Relaxed point defects in MgCd2Se2S (Cmc21)

Each is one defect in a periodic cell, named by the atoms that it adds and removes. Nearby atoms may have rearranged, and its site needn't be the most stable one. Unless it was free, the lattice is the bulk crystal's, which may come from another functional.

Se in place of one Mg atom (Cd16Mg7S8Se17, charge -1, atomic moments summing to 0.6 μB), relaxed in r2SCAN+rVV10:
48
Lattice="0 -7.286 6.8435 0 -7.286 -6.8435 12.6791 0 0" pbc="T T T"
Se 12.447 -6.984 -6.119
S 6.326 -9.782 -4.44
Se 2 -9.595 -4.378
Se 4.316 -5.983 -4.404
Se 8.362 -6.011 -4.344
Se 10.613 -9.738 -4.242
S 12.633 -5.967 -3.991
Cd 4.274 -8.498 -3.612
Cd 8.371 -8.533 -3.559
Cd 2.146 -4.757 -3.559
Mg 6.331 -4.748 -3.458
Mg 12.621 -8.359 -3.449
Cd 10.479 -4.746 -3.42
S 12.636 -1.429 -1.243
S 6.375 -12.034 -0.997
Se 4.366 -8.515 -0.961
S 0.018 -8.42 -1.003
S 6.36 -4.741 -1.015
Se 1.935 -12.216 -0.94
Se 8.401 -8.579 -0.908
Se 2.084 -4.903 -0.909
Se 4.317 -1.214 -0.914
Se 8.37 -1.244 -0.893
Se 10.799 -12.32 -0.847
Se 10.583 -4.91 -0.8
Cd 2.106 -9.732 -0.294
Cd 8.463 -13.257 -0.173
Cd 4.218 -13.195 -0.247
Cd 10.686 -9.777 -0.228
Cd 2.039 -2.346 -0.189
Mg 0.012 -6.171 -0.083
Cd 8.342 -6.07 -0.096
Cd 4.331 -6.015 -0.138
Cd 10.618 -2.353 -0.054
Mg 6.354 -9.813 -0.024
Mg 6.332 -2.508 -0.035
S 6.338 -9.795 2.42
Se 2.1 -9.584 2.382
Se 10.601 -9.609 2.427
S 0.052 -6.122 2.353
Se 4.331 -5.966 2.503
Se 8.37 -6 2.551
Mg 0.02 -8.377 3.233
Cd 4.315 -8.488 3.284
Cd 8.366 -8.524 3.301
Cd 2.066 -4.827 3.324
Cd 10.692 -4.982 3.364
Mg 6.349 -4.708 3.416

Mg in place of one S atom (Cd16Mg9S7Se16, charge +4), relaxed in r2SCAN+rVV10:
48
Lattice="0 -7.286 6.8435 0 -7.286 -6.8435 12.6791 0 0" pbc="T T T"
Se 4.333 -6.146 -4.389
Se 8.34 -6.146 -4.391
Se 2.065 -9.629 -4.228
Se 10.617 -9.634 -4.22
Cd 4.427 -8.635 -3.562
Cd 8.255 -8.635 -3.564
Mg 6.336 -4.879 -3.443
Cd 2.554 -4.82 -3.161
Cd 10.115 -4.821 -3.155
Mg 0.003 -8.984 -3.024
S 6.341 -12.088 -0.973
S 6.339 -4.719 -1.021
S -0.001 -1.29 -0.997
Se 4.555 -8.377 -0.945
Se 8.132 -8.381 -0.948
Se 4.235 -1.321 -0.918
Se 8.448 -1.322 -0.919
Se 1.973 -12.111 -0.742
Se 10.712 -12.118 -0.734
Se 1.979 -5.003 -0.681
Se 10.696 -5.001 -0.676
S 0.002 -8.623 -0.636
Cd 4.319 -13.383 -0.187
Cd 8.363 -13.385 -0.188
Cd 2.468 -9.508 -0.238
Cd 10.217 -9.515 -0.242
Mg 6.341 -2.505 -0.06
Mg 6.342 -9.902 0.046
Cd 4.377 -5.909 0.001
Cd 8.299 -5.914 0.002
Cd 2.037 -2.421 -0.034
Cd 10.642 -2.419 -0.026
Mg 12.677 -6.306 0.283
Mg 0.004 -10.898 0.735
Se 1.972 -9.895 2.412
Se 10.712 -9.9 2.413
S 6.341 -2.673 2.365
S 6.344 -9.925 2.458
Se 4.301 -6.136 2.611
Se 8.381 -6.137 2.611
S 0.001 -6.248 2.805
Cd 8.349 -8.652 3.304
Cd 4.344 -8.649 3.306
Cd 2.178 -4.854 3.331
Cd 10.503 -4.86 3.336
Mg 0 -8.665 3.447
Mg 6.341 -4.841 3.448
Mg 0.004 -6.257 5.412

Mg in place of one S atom (Cd16Mg9S7Se16, charge -2), loosely relaxed in r2SCAN+rVV10:
48
Lattice="0 -7.286 6.8435 0 -7.286 -6.8435 12.6791 0 0" pbc="T T T"
Cd 1.896 -6.112 -4.475
Cd 10.888 -5.765 -4.452
Se 4.562 -6.101 -4.354
Se 8.231 -6.032 -4.318
Se 1.929 -9.501 -4.154
Se 10.754 -9.445 -4.228
Cd 4.333 -8.592 -3.506
Cd 8.361 -8.547 -3.545
Mg 12.665 -7.811 -3.325
Mg 6.353 -4.653 -3.348
Mg 0.229 -4.5 -2.823
S 6.339 -12.015 -1.053
Se 10.766 -4.846 -1.032
S 12.653 -1.14 -1.024
Se 10.626 -12.192 -0.912
Se 8.389 -8.556 -0.868
S 12.663 -8.327 -0.883
S 6.348 -4.767 -0.926
Se 4.284 -1.299 -0.879
Se 8.382 -1.289 -0.882
Se 1.998 -12.25 -0.799
Se 4.248 -8.581 -0.831
Se 1.982 -4.791 -0.828
Cd 4.355 -13.332 -0.152
Cd 8.506 -5.981 -0.192
Cd 8.338 -13.321 -0.124
Cd 4.234 -6.014 -0.14
Mg 6.334 -9.806 0.007
Cd 1.947 -9.709 -0.019
Cd 10.671 -9.681 -0.019
Mg 6.339 -2.527 0.021
Cd 10.662 -2.415 -0.021
Mg 12.602 -13.561 0.139
Mg -0.001 -6.107 0.13
Cd 1.991 -2.306 0.056
S 6.325 -9.753 2.451
Se 4.212 -6.082 2.543
Se 8.451 -6.073 2.489
S 12.649 -6.082 2.539
S 6.351 -2.625 2.459
Se 10.725 -9.913 2.636
Se 1.882 -9.891 2.657
Cd 4.146 -8.648 3.305
Cd 8.501 -8.626 3.297
Cd 10.601 -4.711 3.299
Mg 12.631 -8.348 3.376
Mg 6.342 -4.891 3.353
Cd 2.024 -4.77 3.388

Mg in place of one S atom (Cd16Mg9S7Se16, charge +3, atomic moments summing to 0.3 μB), relaxed in r2SCAN+rVV10:
48
Lattice="0 -7.286 6.8435 0 -7.286 -6.8435 12.6791 0 0" pbc="T T T"
Se 2.042 -9.591 -4.255
Se 4.25 -6.043 -4.278
Se 8.439 -6.041 -4.281
Se 10.635 -9.593 -4.25
Cd 4.401 -8.564 -3.576
Cd 8.274 -8.562 -3.58
Cd 1.996 -5.06 -3.353
Cd 10.7 -5.067 -3.353
Mg 6.345 -4.824 -3.392
Mg -0.001 -8.664 -3.151
S 6.342 -4.744 -0.971
S 12.677 -1.314 -1.038
S 6.341 -12.129 -0.944
Se 4.499 -8.461 -0.931
Se 8.184 -8.463 -0.934
Se 4.252 -1.305 -0.89
Se 8.425 -1.308 -0.893
Se 1.972 -12.139 -0.726
Se 10.715 -12.146 -0.719
S 0 -8.511 -0.736
Se 1.983 -5.016 -0.738
Se 10.693 -5.015 -0.735
Cd 2.328 -9.503 -0.245
Cd 10.353 -9.508 -0.246
Cd 4.314 -13.387 -0.068
Cd 8.367 -13.39 -0.07
Cd 4.35 -5.97 -0.05
Cd 2.047 -2.451 -0.073
Cd 10.629 -2.45 -0.068
Cd 8.329 -5.975 -0.046
Mg 6.338 -2.525 -0.02
Mg 6.341 -9.927 0.056
Mg 12.677 -6.248 0.279
Mg 0.001 -11.189 0.965
Se 1.988 -9.879 2.423
Se 10.691 -9.882 2.423
S 6.338 -2.635 2.412
S 6.339 -9.885 2.474
Se 4.285 -6.11 2.593
Se 8.399 -6.111 2.597
S 0.003 -6.213 2.809
Cd 4.317 -8.635 3.326
Cd 8.364 -8.637 3.323
Cd 2.172 -4.806 3.345
Cd 10.514 -4.809 3.35
Mg 12.677 -8.644 3.393
Mg 6.342 -4.835 3.464
Mg 0.005 -6.274 5.404

Mg in place of one S atom (Cd16Mg9S7Se16, charge -1, atomic moments summing to 0.4 μB), relaxed in r2SCAN+rVV10:
48
Lattice="0 -7.286 6.8435 0 -7.286 -6.8435 12.6791 0 0" pbc="T T T"
Cd 1.963 -6.143 -4.421
Se 4.601 -6.124 -4.351
Se 8.212 -6.064 -4.349
Se 1.954 -9.553 -4.175
Se 10.724 -9.486 -4.24
Cd 10.814 -5.684 -4.247
Cd 4.349 -8.615 -3.499
Cd 8.342 -8.566 -3.531
Mg 12.66 -7.92 -3.396
Mg 6.374 -4.642 -3.348
Mg 0.222 -4.387 -2.883
S 6.339 -12.015 -1.064
Se 10.762 -4.833 -1.041
S 12.655 -1.105 -0.961
Se 8.394 -8.551 -0.861
S 12.658 -8.321 -0.935
Se 1.968 -4.823 -0.92
S 6.351 -4.77 -0.927
Se 4.267 -1.299 -0.885
Se 8.371 -1.285 -0.9
Se 2.007 -12.239 -0.791
Se 10.648 -12.189 -0.848
Se 4.238 -8.584 -0.832
Cd 8.334 -13.321 -0.15
Cd 4.236 -6.018 -0.169
Cd 8.5 -5.983 -0.19
Cd 4.365 -13.332 -0.148
Mg 6.33 -9.808 0.003
Cd 1.933 -9.694 -0.032
Cd 10.679 -9.656 -0.014
Mg 6.328 -2.522 0.013
Cd 1.994 -2.354 0.027
Cd 10.637 -2.398 -0.038
Mg 12.674 -6.108 0.108
Mg 12.628 -13.518 0.214
S 6.319 -9.746 2.449
S 6.35 -2.635 2.448
Se 4.213 -6.097 2.514
Se 8.474 -6.052 2.49
S 12.663 -6.074 2.523
Se 10.728 -9.88 2.646
Se 1.853 -9.876 2.65
Cd 4.14 -8.658 3.305
Cd 8.486 -8.605 3.281
Mg 6.339 -4.896 3.341
Cd 10.632 -4.742 3.349
Mg 12.628 -8.307 3.425
Cd 2.045 -4.81 3.394

Mg in place of one S atom (Cd16Mg9S7Se16, charge -3, atomic moments summing to 0.5 μB), relaxed in r2SCAN+rVV10:
48
Lattice="0 -7.286 6.8435 0 -7.286 -6.8435 12.6791 0 0" pbc="T T T"
Mg 0.013 -6.437 -5.921
S 6.351 -9.711 -4.397
Se 10.53 -9.874 -4.33
Se 4.251 -5.902 -4.246
Se 8.446 -5.909 -4.248
Cd 11.016 -4.594 -4.214
Mg 0.035 -8.666 -3.806
Cd 4.244 -8.435 -3.638
Cd 8.434 -8.431 -3.583
Mg 6.348 -4.803 -3.41
Mg 0.147 -6.065 -2.854
S 12.664 -8.379 -1.174
Se 10.747 -5.077 -1.051
S 6.337 -12.076 -0.96
Se 4.332 -8.606 -0.964
Se 1.896 -5.1 -0.976
S 6.342 -4.783 -0.966
Se 8.368 -8.587 -0.92
Se 4.279 -1.308 -0.855
Se 8.389 -1.315 -0.827
S 12.652 -1.096 -0.848
Se 1.911 -12.311 -0.68
Se 10.776 -12.329 -0.665
Cd 2.004 -9.668 -0.25
Cd 10.679 -9.712 -0.189
Cd 4.233 -6.06 -0.186
Cd 1.966 -2.556 -0.216
Cd 10.685 -2.59 -0.165
Cd 8.46 -6.029 -0.133
Cd 4.278 -13.326 -0.036
Cd 8.396 -13.328 -0.037
Mg 6.349 -9.839 -0.009
Mg 6.33 -2.565 0.017
Mg 12.632 -6.299 0.243
Cd 1.652 -11.783 2.373
S 6.345 -9.854 2.428
Se 10.554 -9.211 2.437
Se 2.1 -9.112 2.386
Se 4.417 -5.971 2.485
Se 8.269 -5.964 2.537
Se 2.18 -2.636 2.458
S 12.649 -6.065 2.614
Cd 4.438 -8.457 3.356
Cd 8.242 -8.456 3.387
Cd 2.145 -5.062 3.517
Cd 10.53 -5.022 3.538
Mg 6.326 -4.626 3.457
Mg 12.656 -8.299 3.556

Mg in place of one Se atom (Cd16Mg9S8Se15, charge +4), relaxed in r2SCAN+rVV10:
48
Lattice="0 -7.286 6.8435 0 -7.286 -6.8435 12.6791 0 0" pbc="T T T"
Cd 1.926 -5.06 -4.569
S 12.531 -6.305 -4.459
S 6.308 -9.771 -4.358
Se 8.587 -6.221 -4.385
Se 10.652 -9.791 -4.233
Se 4.356 -5.976 -4.188
Se 2.038 -9.615 -4.134
Mg 6.71 -4.913 -3.578
Cd 10.661 -4.835 -3.569
Cd 8.411 -8.683 -3.466
Cd 4.339 -8.55 -3.404
Mg 12.595 -8.45 -3.31
Mg 4.308 -3.587 -2.706
S 6.106 -4.659 -1.165
Se 10.518 -12.188 -0.965
S 12.547 -1.205 -0.955
S 6.31 -12.111 -0.92
S 12.659 -8.473 -0.877
Se 10.603 -4.881 -0.922
Se 4.221 -1.398 -0.943
Se 8.312 -1.341 -0.929
Se 4.227 -8.656 -0.771
Se 8.234 -8.567 -0.836
Se 1.964 -12.278 -0.71
Cd 8.36 -13.417 -0.168
Cd 10.52 -9.715 -0.156
Cd 8.381 -6.047 -0.196
Mg 12.416 -13.531 -0.065
Cd 4.326 -13.354 -0.104
Cd 10.512 -2.404 0.017
Mg 6.283 -9.916 0.105
Cd 1.963 -9.697 0.06
Cd 4.779 -6.337 0.097
Mg 6.34 -2.52 0.085
Mg 12.167 -6.442 0.233
Cd 1.914 -1.84 0.206
Se 8.193 -6.073 2.432
Se 10.596 -9.647 2.488
Se 4.171 -5.669 2.516
S 6.153 -9.866 2.587
S 12.636 -6.265 2.554
Se 2.184 -9.764 2.811
Cd 4.333 -8.078 3.237
Cd 8.334 -8.563 3.298
Cd 10.483 -5.036 3.264
Cd 1.804 -4.835 3.437
Mg 12.64 -8.521 3.48
Mg 6.351 -4.674 3.501

Mg in place of one Se atom (Cd16Mg9S8Se15, charge -2), relaxed in r2SCAN+rVV10:
48
Lattice="0 -7.286 6.8435 0 -7.286 -6.8435 12.6791 0 0" pbc="T T T"
S 12.622 -6.284 -4.511
S 6.361 -9.88 -4.359
Se 10.711 -9.705 -4.363
Se 8.407 -6.055 -4.316
Se 4.291 -6.022 -4.234
Se 2.186 -9.687 -3.998
Cd 8.433 -8.606 -3.579
Cd 10.714 -4.971 -3.537
Mg 0.053 -8.412 -3.398
Mg 6.356 -4.814 -3.372
Cd 4.449 -8.482 -3.316
Cd 1.959 -5.358 -2.8
Cd 0.674 -3.211 -1.177
Se 10.667 -12.085 -0.986
S 6.313 -4.819 -0.95
S 6.336 -12.052 -0.913
Se 8.367 -8.57 -0.915
S 0.093 -8.319 -0.937
Se 10.678 -4.946 -0.871
Se 8.26 -1.22 -0.884
Se 2.086 -12.244 -0.787
Se 4.363 -8.44 -0.682
Se 4.18 -1.425 -0.729
Mg 0.52 -5.91 -0.295
Cd 10.696 -9.572 -0.179
Cd 3.75 -5.745 -0.239
Cd 10.529 -2.348 -0.181
Mg 12.644 -13.452 -0.055
Cd 8.451 -13.247 -0.13
Cd 8.352 -6.031 -0.139
Cd 4.341 -13.445 -0.017
Cd 2.118 -9.684 -0.031
Mg 6.311 -2.603 0.016
Mg 6.341 -9.819 0.08
Mg 2.753 -3.225 0.528
S 0.198 -6.073 2.194
S 6.346 -9.859 2.514
Se 10.628 -9.718 2.459
Se 8.45 -6.036 2.537
Se 1.997 -9.897 2.636
Se 4.407 -6.193 2.642
Mg 0.026 -8.324 3.098
Cd 10.799 -4.984 3.188
Cd 8.395 -8.569 3.297
Cd 4.206 -8.679 3.426
Cd 2.197 -5.012 3.435
Mg 6.363 -4.838 3.487
S 12.218 -8.12 5.459

Mg in place of one Se atom (Cd16Mg9S8Se15, charge -4), relaxed in r2SCAN+rVV10:
48
Lattice="0 -7.286 6.8435 0 -7.286 -6.8435 12.6791 0 0" pbc="T T T"
S 12.404 -6.347 -4.69
S 6.322 -9.786 -4.394
Se 10.673 -9.705 -4.388
Se 2.082 -9.597 -4.284
Se 8.384 -6.033 -4.326
Se 4.098 -5.781 -4.04
Cd 8.418 -8.592 -3.581
Mg 0.026 -8.385 -3.457
Cd 4.287 -8.372 -3.509
Cd 10.703 -4.921 -3.503
Mg 6.368 -4.758 -3.468
Cd 1.24 -4.85 -2.838
Mg 3.756 -4.436 -1.526
Se 10.649 -12.126 -1.021
S 12.608 -8.301 -1.027
S 6.251 -4.638 -1.037
Se 2.069 -12.154 -0.862
S 6.424 -12.087 -0.914
Se 4.441 -8.698 -0.894
Se 8.345 -8.528 -0.921
Se 10.585 -4.984 -0.856
Se 8.46 -1.311 -0.865
Se 4.183 -1.326 -0.73
Mg 0.374 -5.893 -0.302
Mg 12.673 -13.457 -0.196
Cd 2.027 -9.562 -0.192
Cd 10.638 -9.607 -0.182
Cd 1.665 -3.126 -0.185
Cd 10.843 -2.424 -0.225
Cd 8.484 -13.344 -0.146
Cd 8.239 -5.974 -0.13
Mg 6.409 -9.878 0.045
Mg 6.327 -2.449 -0.003
Cd 4.327 -13.357 0.082
Cd 3.096 -6.482 0.24
S 0.086 -6.099 2.249
Se 2.045 -9.763 2.454
S 6.364 -9.785 2.472
Se 10.653 -9.667 2.48
Se 8.337 -6.001 2.551
Se 4.357 -6.093 2.706
Mg 0.086 -8.343 3.219
Cd 10.705 -4.962 3.153
Cd 8.407 -8.533 3.317
Cd 2.09 -4.835 3.33
Cd 4.219 -8.618 3.474
Mg 6.32 -4.715 3.499
S 0.02 -8.33 5.629

Mg in place of one Se atom (Cd16Mg9S8Se15, charge +3, atomic moments summing to 0.4 μB), relaxed in r2SCAN+rVV10:
48
Lattice="0 -7.286 6.8435 0 -7.286 -6.8435 12.6791 0 0" pbc="T T T"
Cd 1.928 -5.058 -4.487
S 6.284 -9.755 -4.367
S 12.53 -6.309 -4.418
Se 8.548 -6.201 -4.394
Se 10.627 -9.792 -4.231
Se 2.029 -9.671 -4.21
Se 4.358 -5.989 -4.181
Cd 8.386 -8.668 -3.458
Mg 6.669 -4.902 -3.54
Cd 10.637 -4.861 -3.527
Cd 4.285 -8.574 -3.371
Mg 12.614 -8.487 -3.338
Mg 4.212 -3.619 -2.525
S 6.203 -4.672 -1.113
Se 4.314 -1.331 -0.986
Se 10.604 -12.253 -0.927
S 6.297 -12.022 -0.941
S 12.671 -8.49 -0.894
Se 10.585 -4.922 -0.879
S 0.018 -1.307 -0.917
Se 8.389 -1.3 -0.911
Se 8.293 -8.581 -0.825
Se 1.987 -12.262 -0.666
Se 4.218 -8.413 -0.735
Cd 8.345 -13.349 -0.189
Cd 8.292 -6.045 -0.161
Cd 4.067 -5.82 -0.177
Cd 4.353 -13.328 -0.083
Cd 10.56 -9.763 -0.138
Mg 12.517 -13.628 -0.026
Cd 2.039 -9.663 0.013
Cd 10.592 -2.419 -0.001
Cd 2.091 -2.341 0.035
Mg 6.244 -9.798 0.079
Mg 6.399 -2.497 0.061
Mg 12.229 -6.444 0.228
Se 10.591 -9.666 2.514
Se 8.209 -6.079 2.482
Se 4.156 -5.705 2.473
S 6.148 -9.889 2.567
S 12.648 -6.273 2.57
Se 2.165 -9.751 2.774
Cd 4.345 -8.129 3.13
Cd 8.305 -8.587 3.306
Cd 10.498 -5.04 3.292
Mg 12.637 -8.53 3.51
Cd 1.857 -4.865 3.488
Mg 6.313 -4.68 3.46

Mg in place of one Se atom (Cd16Mg9S8Se15, charge -1, atomic moments summing to 0.4 μB), relaxed in r2SCAN+rVV10:
48
Lattice="0 -7.286 6.8435 0 -7.286 -6.8435 12.6791 0 0" pbc="T T T"
S 6.38 -9.888 -4.38
Se 2.131 -9.747 -4.262
Se 10.691 -9.651 -4.294
S 0.126 -6.18 -4.333
Se 4.335 -6.07 -4.251
Se 8.448 -6.037 -4.315
Cd 8.39 -8.567 -3.53
Cd 10.736 -4.96 -3.521
Cd 4.372 -8.591 -3.447
Mg 0.095 -8.416 -3.424
Mg 6.388 -4.814 -3.378
Cd 2.174 -5.067 -2.882
Cd 0.484 -3.291 -1.313
S 0.154 -8.262 -0.964
S 6.319 -4.83 -0.955
S 6.307 -12.104 -0.934
Se 10.726 -12.084 -0.879
Se 8.394 -8.598 -0.873
Se 8.231 -1.199 -0.891
Se 2.102 -12.236 -0.794
Se 4.359 -8.523 -0.805
Se 10.61 -4.926 -0.84
Se 4.138 -1.5 -0.785
Cd 3.842 -5.894 -0.361
Cd 8.454 -13.228 -0.134
Cd 10.757 -9.538 -0.147
Cd 8.306 -6.075 -0.075
Mg 0.314 -5.915 -0.142
Cd 10.447 -2.325 -0.087
Cd 4.317 -13.504 -0.039
Cd 2.12 -9.684 -0.028
Mg 6.306 -2.607 0.003
Mg 0.036 -13.438 0.083
Mg 6.345 -9.864 0.051
Mg 2.712 -3.406 0.275
S 0.132 -6.05 2.306
S 6.346 -9.863 2.489
Se 10.666 -9.697 2.504
Se 4.376 -6.148 2.518
Se 1.999 -9.793 2.626
Se 8.456 -6.034 2.583
Mg 12.675 -8.272 3.235
Cd 8.398 -8.583 3.295
Cd 10.752 -4.914 3.299
Cd 4.257 -8.627 3.382
Cd 2.196 -4.989 3.434
Mg 6.346 -4.845 3.46
S 12.269 -8.155 5.638

Mg in place of one Se atom (Cd16Mg9S8Se15, charge -3, atomic moments summing to 0.4 μB), relaxed in r2SCAN+rVV10:
48
Lattice="0 -7.286 6.8435 0 -7.286 -6.8435 12.6791 0 0" pbc="T T T"
S 12.585 -6.176 -4.496
S 6.302 -9.787 -4.404
Se 2.062 -9.651 -4.375
Se 10.661 -9.633 -4.392
Se 8.377 -6.042 -4.359
Se 4.068 -5.781 -4.054
Cd 8.38 -8.582 -3.577
Cd 4.241 -8.385 -3.554
Mg 0.054 -8.374 -3.484
Cd 10.628 -4.898 -3.522
Mg 6.357 -4.774 -3.488
Cd 1.453 -4.632 -2.926
Mg 3.827 -4.493 -1.407
S 0.021 -8.245 -1.05
Se 10.694 -12.081 -0.96
S 6.333 -4.69 -1.047
S 6.385 -12.127 -0.934
Se 4.423 -8.68 -0.923
Se 8.363 -8.569 -0.919
Se 10.635 -4.982 -0.878
Se 8.382 -1.265 -0.9
Se 2.128 -12.238 -0.845
Se 4.04 -1.665 -0.803
Cd 2.05 -9.654 -0.274
Cd 1.401 -3.133 -0.257
Cd 8.486 -13.292 -0.181
Cd 10.709 -9.537 -0.177
Cd 8.309 -6.027 -0.152
Mg 0.419 -5.86 -0.218
Cd 10.721 -2.415 -0.234
Mg 0.021 -13.407 -0.062
Mg 6.38 -9.91 0.009
Mg 6.315 -2.497 -0.011
Cd 4.361 -13.592 0.078
Cd 3.17 -6.521 0.336
S 0.051 -6.065 2.294
S 6.36 -9.803 2.44
Se 1.98 -9.616 2.378
Se 10.641 -9.64 2.487
Se 8.378 -5.97 2.524
Se 4.369 -6.131 2.782
Cd 10.707 -4.881 3.21
Cd 8.38 -8.508 3.283
Mg 0.02 -8.279 3.287
Cd 4.23 -8.679 3.427
Cd 2.087 -4.858 3.353
Mg 6.342 -4.72 3.482
S 12.599 -8.265 5.704

Cd in place of one S atom (Cd17Mg8S7Se16, charge +4), relaxed in r2SCAN+rVV10:
48
Lattice="0 -7.286 6.8435 0 -7.286 -6.8435 12.6791 0 0" pbc="T T T"
Se 4.335 -6.158 -4.371
Se 8.353 -6.157 -4.374
Se 2.066 -9.611 -4.248
Se 10.607 -9.618 -4.235
Cd 4.421 -8.643 -3.523
Cd 8.252 -8.638 -3.523
Mg 6.344 -4.9 -3.429
Cd 2.576 -4.792 -3.158
Mg 12.677 -8.908 -3.09
Cd 10.109 -4.81 -3.127
S 6.345 -12.093 -0.962
S 6.342 -4.742 -1.01
S 12.674 -1.272 -1.017
Se 4.517 -8.424 -0.909
Se 8.172 -8.433 -0.906
Se 4.253 -1.326 -0.908
Se 8.421 -1.328 -0.909
Se 2.023 -12.137 -0.803
Se 10.677 -12.146 -0.788
S 0.001 -8.509 -0.728
Se 2.003 -4.969 -0.678
Se 10.664 -4.969 -0.647
Cd 2.36 -9.49 -0.258
Cd 4.344 -13.398 -0.164
Cd 8.348 -13.4 -0.168
Cd 10.328 -9.502 -0.247
Cd 8.287 -5.958 0.012
Cd 4.378 -5.945 -0.007
Mg 6.338 -2.534 -0.036
Cd 2.033 -2.387 -0.05
Cd 10.636 -2.382 -0.036
Mg 6.34 -9.915 0.067
Mg 12.678 -6.249 0.241
Cd 0.012 -11.137 0.859
Se 1.996 -9.863 2.43
Se 10.679 -9.882 2.439
S 6.339 -2.666 2.389
S 6.339 -9.944 2.476
Se 4.307 -6.125 2.609
Se 8.374 -6.137 2.624
S 0.002 -6.245 2.766
Cd 4.379 -8.623 3.324
Cd 8.319 -8.644 3.319
Cd 10.515 -4.851 3.271
Cd 2.166 -4.844 3.257
Mg 12.671 -8.66 3.423
Mg 6.341 -4.832 3.462
Mg 0.012 -6.243 5.372

Cd in place of one S atom (Cd17Mg8S7Se16, charge -2), relaxed in r2SCAN+rVV10:
48
Lattice="0 -7.286 6.8435 0 -7.286 -6.8435 12.6791 0 0" pbc="T T T"
Cd 0.276 -5.91 -5.175
S 6.305 -9.866 -4.4
Se 4.374 -5.962 -4.342
Se 8.325 -6.016 -4.33
Se 1.864 -9.368 -4.24
Se 10.757 -9.414 -4.231
Cd 4.277 -8.478 -3.611
Cd 8.346 -8.529 -3.583
Mg 6.361 -4.725 -3.469
Cd 10.858 -5.565 -3.325
Mg 12.644 -7.883 -3.063
Cd 1.932 -5.731 -2.951
Se 2.225 -12.04 -1.327
Se 10.516 -12.114 -1.146
Mg 0.064 -13.367 -1.031
S 6.343 -12.007 -0.977
S 6.352 -4.724 -1.013
Se 4.274 -8.539 -0.92
Se 8.368 -8.532 -0.902
Se 4.307 -1.217 -0.898
Se 8.346 -1.245 -0.888
S 12.642 -8.397 -0.662
Se 10.645 -4.804 -0.639
Se 2.091 -4.755 -0.345
Cd 8.384 -13.287 -0.109
Cd 4.246 -13.24 -0.123
Cd 4.393 -6.053 -0.083
Cd 8.375 -6.01 -0.122
Mg 6.322 -9.776 -0.007
Cd 2.044 -9.749 -0.021
Cd 10.576 -9.743 0.012
Mg 6.316 -2.513 0.006
Cd 10.646 -2.233 -0.024
Cd 1.987 -2.102 -0.027
Mg 12.662 -6.121 0.217
S 6.329 -9.771 2.432
Se 8.354 -6.083 2.528
Se 2.025 -10.053 2.594
Se 10.583 -10.018 2.623
Se 4.371 -6.149 2.558
S 12.657 -6.214 2.686
Cd 2.138 -4.71 2.807
Cd 10.555 -4.714 3.03
Mg 12.662 -8.657 3.197
Cd 4.15 -8.695 3.279
Cd 8.465 -8.628 3.286
Mg 6.34 -4.808 3.444
S 12.637 -8.493 5.625

Cd in place of one S atom (Cd17Mg8S7Se16, charge +1, atomic moments summing to 0.5 μB), relaxed in r2SCAN+rVV10:
48
Lattice="0 -7.286 6.8435 0 -7.286 -6.8435 12.6791 0 0" pbc="T T T"
S 6.289 -9.867 -4.375
Se 1.864 -9.419 -4.313
Se 4.352 -6.034 -4.288
Se 8.342 -6.036 -4.265
Se 10.613 -9.569 -4.242
Cd 4.269 -8.563 -3.551
Cd 8.268 -8.542 -3.505
Cd 2.094 -4.928 -3.539
Mg 6.355 -4.728 -3.378
Mg 12.499 -8.146 -3.283
Cd 10.758 -5.38 -3.3
S 12.653 -1.21 -1.058
Se 2.107 -12.146 -0.915
S 6.381 -12.061 -0.949
Se 4.33 -8.56 -0.903
Se 8.377 -8.577 -0.85
S 12.655 -8.337 -0.855
Se 1.997 -4.918 -0.871
S 6.359 -4.774 -0.946
Se 4.308 -1.278 -0.87
Se 8.352 -1.276 -0.869
Se 10.75 -12.24 -0.738
Se 10.644 -4.908 -0.677
Cd 4.305 -6.031 -0.16
Cd 8.383 -13.352 -0.054
Cd 4.361 -13.341 -0.088
Cd 2.055 -9.598 -0.133
Cd 2.04 -2.366 -0.123
Cd 10.594 -2.346 -0.059
Mg 6.341 -9.838 0.04
Cd 10.627 -9.648 -0.03
Cd 8.354 -6.063 -0.036
Mg 6.334 -2.558 0.037
Mg 0.005 -6.137 0.195
Cd 0.047 -12.901 1.474
S 6.33 -9.798 2.472
Se 2.09 -9.68 2.511
Se 4.301 -6.001 2.5
Se 10.617 -10.007 2.596
Se 8.389 -6.107 2.624
S 0.02 -6.186 2.717
Cd 2.195 -4.644 3.235
Cd 8.445 -8.67 3.328
Mg 12.612 -8.668 3.334
Cd 4.317 -8.51 3.33
Cd 10.528 -4.79 3.319
Mg 6.349 -4.799 3.46
Mg 0.098 -6.188 5.235

Cd in place of one S atom (Cd17Mg8S7Se16, charge +3, atomic moments summing to 0.5 μB), relaxed in r2SCAN+rVV10:
48
Lattice="0 -7.286 6.8435 0 -7.286 -6.8435 12.6791 0 0" pbc="T T T"
Se 2.064 -9.615 -4.294
Se 10.611 -9.616 -4.283
Se 4.314 -6.095 -4.322
Se 8.361 -6.099 -4.33
Cd 4.388 -8.594 -3.509
Cd 8.284 -8.594 -3.509
Mg 6.339 -4.82 -3.398
Cd 2.291 -4.872 -3.311
Cd 10.364 -4.869 -3.291
Mg 0.001 -8.799 -3.191
S 6.343 -12.088 -0.961
S 6.343 -4.763 -0.977
S 0 -1.28 -1.043
Se 4.401 -8.524 -0.885
Se 8.28 -8.523 -0.885
S -0.001 -8.364 -0.851
Se 4.292 -1.295 -0.887
Se 8.391 -1.3 -0.891
Se 2.002 -12.16 -0.765
Se 10.69 -12.168 -0.754
Se 2.016 -4.965 -0.747
Se 10.663 -4.962 -0.733
Cd 2.157 -9.54 -0.207
Cd 10.521 -9.546 -0.211
Cd 4.333 -13.367 -0.121
Cd 8.353 -13.372 -0.129
Cd 4.357 -6.02 -0.075
Cd 8.323 -6.022 -0.065
Cd 2.065 -2.398 -0.108
Cd 10.616 -2.394 -0.097
Mg 6.34 -9.89 0.049
Mg 6.339 -2.549 -0.001
Mg 0.002 -6.172 0.228
Cd 0.001 -11.85 1.373
S 6.337 -2.61 2.426
S 6.343 -9.889 2.468
Se 2.05 -9.765 2.459
Se 10.638 -9.776 2.457
Se 4.317 -6.093 2.569
Se 8.37 -6.093 2.577
S 0.004 -6.2 2.762
Cd 4.362 -8.597 3.335
Cd 8.328 -8.6 3.329
Cd 2.19 -4.828 3.306
Cd 10.501 -4.832 3.314
Mg 0.001 -8.626 3.382
Mg 6.34 -4.803 3.456
Mg 0.009 -6.244 5.368
